Relaxed surfaces of Ca6NiGe5 (P21/m)

Miller indices refer to the conventional cell with roughly a = 8.8 Å, b = 12.2 Å, c = 5.8 Å, beta = 112.5°. A slab's termination, or an adsorbate's site, needn't be the most stable one. Unless it was free, the lattice is the bulk crystal's, which may come from another functional.

A (001) slab (24 Ca, 20 Ge and 4 Ni atoms), relaxed in PBEsol:
48
Lattice="8.8825 0 0 0 12.2932 0 0 0 23.4002" pbc="T T F"
Ca 2.159 3.073 7.647
Ca 6.637 3.073 7.671
Ca 2.231 7.223 7.694
Ca 6.562 7.202 7.68
Ca 2.231 11.217 7.694
Ca 6.562 11.238 7.68
Ge 4.394 1.052 8.203
Ge 4.394 5.094 8.203
Ge 8.848 9.22 8.218
Ge 8.837 1.021 8.405
Ge 8.837 5.125 8.405
Ni 4.385 9.22 8.767
Ni 8.83 3.073 9.496
Ge 4.392 3.073 9.801
Ge 4.389 7.164 9.808
Ge 4.389 11.276 9.808
Ge 8.844 7.232 9.854
Ge 8.844 11.208 9.854
Ca 2.183 1.036 10.489
Ca 6.596 1.019 10.515
Ca 2.183 5.111 10.489
Ca 6.596 5.128 10.515
Ca 6.61 9.22 10.541
Ca 2.181 9.22 10.677
Ca 8.798 3.073 12.723
Ca 4.368 3.073 12.86
Ca 4.383 7.166 12.885
Ca 8.796 7.182 12.911
Ca 4.383 11.274 12.885
Ca 8.796 11.257 12.911
Ge 2.134 1.085 13.546
Ge 2.134 5.061 13.546
Ge 6.59 1.018 13.592
Ge 6.59 5.129 13.592
Ge 6.586 9.22 13.6
Ni 2.148 9.22 13.904
Ni 6.593 3.073 14.633
Ge 2.142 7.168 14.996
Ge 2.142 11.272 14.996
Ge 2.131 3.073 15.182
Ge 6.585 7.199 15.197
Ge 6.585 11.241 15.197
Ca 4.417 1.055 15.72
Ca 8.748 1.076 15.706
Ca 4.417 5.091 15.72
Ca 8.748 5.07 15.706
Ca 4.342 9.22 15.73
Ca 8.819 9.22 15.753
